Relaxed surfaces of LiInO2 (R-3m)

Miller indices refer to the conventional cell with roughly a = 3.2 Å, c = 14.8 Å. A slab's termination, or an adsorbate's site, needn't be the most stable one. Unless it was free, the lattice is the bulk crystal's, which may come from another functional.

A (10-14) slab (7 In, 7 Li and 14 O atoms), relaxed in r2SCAN:
28
Lattice="3.1757 0 0 0 6.1912 0 0 0 27.698" pbc="T T F"
O 0 2.919 7.213
O 0 5.82 7.241
In 1.588 4.328 7.257
Li 1.588 1.487 7.356
O 1.588 1.339 9.438
O 1.588 4.518 9.446
In 0 6.018 9.418
Li 0 2.965 9.471
In 1.588 1.46 11.636
Li 1.588 4.553 11.616
O 0 6.158 11.605
O 0 2.965 11.661
Li 0 0 13.849
O 1.588 1.592 13.821
In 0 3.096 13.849
O 1.588 4.599 13.877
O 0 3.226 16.037
O 0 0.033 16.093
Li 1.588 1.638 16.082
In 1.588 4.731 16.062
Li 0 3.226 18.227
In 0 0.174 18.28
O 1.588 1.673 18.252
O 1.588 4.852 18.26
Li 1.588 4.704 20.342
In 1.588 1.863 20.441
O 0 0.371 20.457
O 0 3.272 20.485

A (0001) slab (6 In, 6 Li and 12 O atoms), relaxed in r2SCAN:
24
Lattice="3.1757 0 0 0 5.5005 0 0 0 29.3051" pbc="T T F"
Li 0 0.064 7.609
O 1.588 4.64 8.391
O 0 1.68 8.569
In 0 3.577 9.527
In 1.588 0.865 9.799
O 1.588 2.751 10.843
O 0 5.343 10.862
Li 1.588 4.489 12.097
Li 0 1.982 12.206
O 0 3.652 13.45
O 1.588 0.929 13.467
In 0 0 14.653
In 1.588 2.75 14.653
O 1.588 4.572 15.838
O 0 1.849 15.855
Li 0 3.519 17.1
Li 1.588 1.011 17.208
O 0 0.158 18.443
O 1.588 2.749 18.462
In 1.588 4.636 19.506
In 0 1.923 19.778
O 0 3.82 20.737
O 1.588 0.86 20.914
Li 0 5.436 21.696

A (10-17) slab (14 In, 14 Li and 28 O atoms), relaxed in r2SCAN:
56
Lattice="6.3514 0 0 -1.5879 8.128 0 0 0 26.1553" pbc="T T F"
Li 4.778 7.684 7.364
O -0.072 6.483 7.65
O 3.306 6.453 7.668
In 1.626 5.155 8.018
In 4.81 4.96 8.2
O 0.122 3.723 8.38
O 3.15 3.697 8.449
Li 4.359 2.257 9.009
Li 1.513 2.475 8.978
O 0.021 0.616 9.22
O 3.219 0.682 9.399
In 3.193 7.317 9.701
In 0.046 7.354 9.651
O 1.605 5.887 10.1
O 4.807 5.889 10.173
Li 3.106 4.408 10.623
Li 0.103 4.457 10.626
O 1.576 2.833 11.03
O 4.742 2.814 10.988
In -0.01 1.377 11.332
In 3.166 1.337 11.454
O -0.027 8.042 11.753
O 3.207 8.045 11.781
Li 1.547 6.503 12.243
Li 4.856 6.55 12.18
O 0.023 4.997 12.713
O 3.154 4.974 12.676
In 4.772 3.561 13.035
In 1.58 3.51 13.121
O -0.023 2.075 13.442
O 3.197 2.098 13.479
Li 4.804 0.569 13.912
Li 1.495 0.521 13.976
O 1.557 7.154 14.374
O 4.79 7.158 14.402
In 3.186 5.735 14.701
In 0.01 5.695 14.823
O 4.775 4.239 15.125
O 1.61 4.258 15.167
Li -0.103 2.614 15.529
Li 3.246 2.663 15.532
O 1.544 1.183 15.982
O 4.746 1.184 16.055
In 4.717 7.846 16.504
In 1.57 7.882 16.454
O 3.132 6.39 16.756
O -0.021 6.456 16.935
Li 1.992 4.814 17.146
Li 4.839 4.597 17.177
O 3.201 3.374 17.706
O -0.122 3.349 17.775
In 1.541 2.112 17.955
In 4.725 1.917 18.137
O 0.072 0.589 18.505
O 3.046 0.618 18.487
Li -0.014 7.516 18.792

A (1 0 -1 10) slab (8 In, 8 Li and 16 O atoms), relaxed in r2SCAN with the first 14 atoms held:
32
Lattice="3.1757 0 0 0 10.4368 0 0 0 24.7636" pbc="T T F"
Li 0 0 10.41
In 1.588 5.218 10.41
O 0 3.842 11.021
O 1.588 9.01 11.114
Li 1.588 2.416 11.725
In 0 7.634 11.725
O 1.588 6.258 12.336
O 0 0.989 12.428
Li 0 4.832 13.039
In 1.588 10.05 13.039
O 1.588 3.405 13.743
O 0 8.674 13.65
In 0 2.029 14.354
Li 1.588 7.247 14.354
O 0 1.559 7.265
In 1.588 0.309 7.867
Li 0 5.407 8.088
O 1.588 4.302 8.459
O 0 9.425 8.49
In 0 2.774 9.019
Li 1.588 8.318 9.201
O 0 6.594 9.748
O 1.588 1.485 9.765
O 1.588 0.653 15.015
O 0 5.763 14.998
Li 0 9.366 15.562
In 1.588 4.473 15.745
O 0 2.946 16.304
O 1.588 8.259 16.274
Li 1.588 1.84 16.675
In 0 6.938 16.896
O 1.588 5.688 17.499
